Relaxed structures: P63/mmc Er(10-10) on Fm-3m Au(111)

6 cells of Er(10-10) on 16 of Au(111), with [1-210] along [3-41]; the film is strained by +1.7% and −2.5% in the plane and +0.2% along its normal. The learned potential PET-MAD placed the film on the substrate, for up to three pairs of terminations. DFT then relaxed up to 6 Å on each side of the interface, with the rest of the substrate held and the rest of the film rigid, and the same atoms of each slab alone.

The interface (Au80Er48), relaxed in r2SCAN+rVV10:
128
Lattice="-2.9074 10.0714 0 -11.6294 0 0 0 0 35.84" pbc="T T F"
Au -11.628 1.676 6.641
Au -8.721 1.676 6.641
Au -5.813 1.676 6.641
Au -2.906 1.676 6.641
Au -10.174 4.194 6.641
Au -7.267 4.194 6.641
Au -4.359 4.194 6.641
Au -1.452 4.194 6.641
Au -11.628 6.712 6.641
Au -8.721 6.712 6.641
Au -5.813 6.712 6.641
Au -2.906 6.712 6.641
Au -13.082 9.229 6.641
Au -10.174 9.229 6.641
Au -7.267 9.229 6.641
Au -4.359 9.229 6.641
Au -10.176 2.514 9.069
Au -7.268 2.514 9.069
Au -4.361 2.514 9.069
Au -1.454 2.514 9.069
Au -11.629 5.032 9.069
Au -8.722 5.032 9.069
Au -5.814 5.032 9.069
Au -2.907 5.032 9.069
Au -13.083 7.55 9.069
Au -10.176 7.55 9.069
Au -7.268 7.55 9.069
Au -4.361 7.55 9.069
Au -11.629 10.067 9.069
Au -8.722 10.067 9.069
Au -5.814 10.067 9.069
Au -2.907 10.067 9.069
Au -10.176 0.839 11.44
Au -7.268 0.839 11.44
Au -4.361 0.839 11.44
Au -1.454 0.839 11.44
Au -11.629 3.357 11.44
Au -8.722 3.357 11.44
Au -5.815 3.357 11.44
Au -2.907 3.357 11.44
Au -13.083 5.875 11.44
Au -10.176 5.875 11.44
Au -7.268 5.875 11.44
Au -4.361 5.875 11.44
Au -11.629 8.393 11.44
Au -8.722 8.393 11.44
Au -5.815 8.393 11.44
Au -2.907 8.393 11.44
Au -7.261 4.164 13.74
Au -2.902 6.804 13.738
Au -5.855 1.67 13.782
Au -2.812 1.658 13.755
Au -4.308 4.104 13.764
Au -11.715 6.66 13.837
Au -5.81 6.715 13.759
Au -10.246 9.09 13.84
Au -4.353 9.248 13.807
Au -7.382 9.261 13.801
Au -8.729 1.643 13.911
Au -11.574 1.674 13.941
Au -1.367 4.161 13.938
Au -8.687 6.681 13.853
Au -13.096 9.233 13.915
Au -10.156 4.198 13.955
Au -5.708 5.013 16.008
Au -3.031 5.256 15.969
Au -5.967 8.399 15.987
Au -7.07 0.616 16.082
Au -4.213 1.382 16.078
Au -10.253 6.728 16.148
Au -8.329 3.966 16.263
Au -1.6 2.002 16.432
Au -10.634 2.654 16.53
Au -3.483 9.346 16.546
Au -9.644 0.006 16.578
Au -13.119 7.356 17.093
Au -12.368 4.684 17.288
Au -7.564 6.495 17.376
Au -6.094 2.761 17.523
Au -8.102 9.259 17.522
Er -4.44 6.912 17.938
Er -3.428 3.51 18.208
Er -10.706 8.556 18.269
Er -2.626 0.13 18.366
Er -8.637 1.91 18.454
Er -9.831 5.151 18.494
Er -11.942 2.632 19.334
Er -13.855 9.377 19.279
Er -6.628 4.578 19.528
Er -5.633 1.036 19.701
Er -12.95 6.074 19.683
Er -7.617 7.75 19.865
Er -8.343 0.123 21.525
Er -2.932 1.881 21.502
Er -9.279 3.539 21.539
Er -4.009 5.224 21.499
Er -4.818 8.557 21.485
Er -10.281 6.897 21.645
Er -11.444 1.011 22.541
Er -6.142 2.716 22.644
Er -12.438 4.358 22.61
Er -7.094 6.058 22.733
Er -13.408 7.72 22.66
Er -8.035 9.46 22.722
Er -2.489 0.178 24.653
Er -8.788 1.856 24.653
Er -3.458 3.535 24.653
Er -9.757 5.213 24.653
Er -4.427 6.892 24.653
Er -10.726 8.57 24.653
Er -5.639 1.019 25.776
Er -11.938 2.698 25.776
Er -6.608 4.376 25.776
Er -12.908 6.055 25.776
Er -7.577 7.733 25.776
Er -13.877 9.412 25.776
Er -8.304 0.176 27.747
Er -2.974 1.855 27.747
Er -9.273 3.534 27.747
Er -3.943 5.212 27.747
Er -10.242 6.891 27.747
Er -4.912 8.569 27.747
Er -11.454 1.015 28.907
Er -6.124 2.694 28.907
Er -12.424 4.372 28.907
Er -7.093 6.051 28.907
Er -13.393 7.729 28.907
Er -8.062 9.408 28.907

The strained slab of P63/mmc Er(10-10) alone (Er48), relaxed in r2SCAN+rVV10:
48
Lattice="-2.9074 10.0714 0 -11.6294 0 0 0 0 24" pbc="T T F"
Er -2.472 0.182 6.952
Er -8.771 1.86 6.952
Er -3.44 3.539 6.952
Er -9.741 5.217 6.952
Er -4.409 6.896 6.952
Er -10.708 8.575 6.952
Er -5.621 1.021 8.064
Er -11.921 2.699 8.064
Er -6.59 4.378 8.063
Er -12.889 6.057 8.065
Er -7.559 7.735 8.064
Er -13.859 9.414 8.064
Er -8.286 0.181 9.92
Er -2.956 1.86 9.921
Er -9.255 3.539 9.92
Er -3.925 5.217 9.92
Er -10.224 6.896 9.921
Er -4.895 8.575 9.92
Er -11.435 1.022 11.037
Er -6.106 2.7 11.037
Er -12.405 4.379 11.037
Er -7.074 6.057 11.037
Er -13.374 7.736 11.037
Er -8.044 9.414 11.037
Er -2.47 0.18 13.073
Er -8.769 1.859 13.073
Er -3.439 3.537 13.073
Er -9.738 5.216 13.073
Er -4.408 6.894 13.073
Er -10.707 8.573 13.073
Er -5.62 1.022 14.195
Er -11.92 2.7 14.195
Er -6.589 4.379 14.195
Er -12.889 6.058 14.195
Er -7.559 7.736 14.195
Er -13.858 9.415 14.195
Er -8.285 0.179 16.167
Er -2.955 1.858 16.167
Er -9.254 3.536 16.167
Er -3.924 5.215 16.167
Er -10.223 6.893 16.167
Er -4.893 8.572 16.167
Er -11.435 1.018 17.328
Er -6.105 2.697 17.328
Er -12.405 4.375 17.328
Er -7.074 6.054 17.328
Er -13.374 7.732 17.328
Er -8.044 9.411 17.328
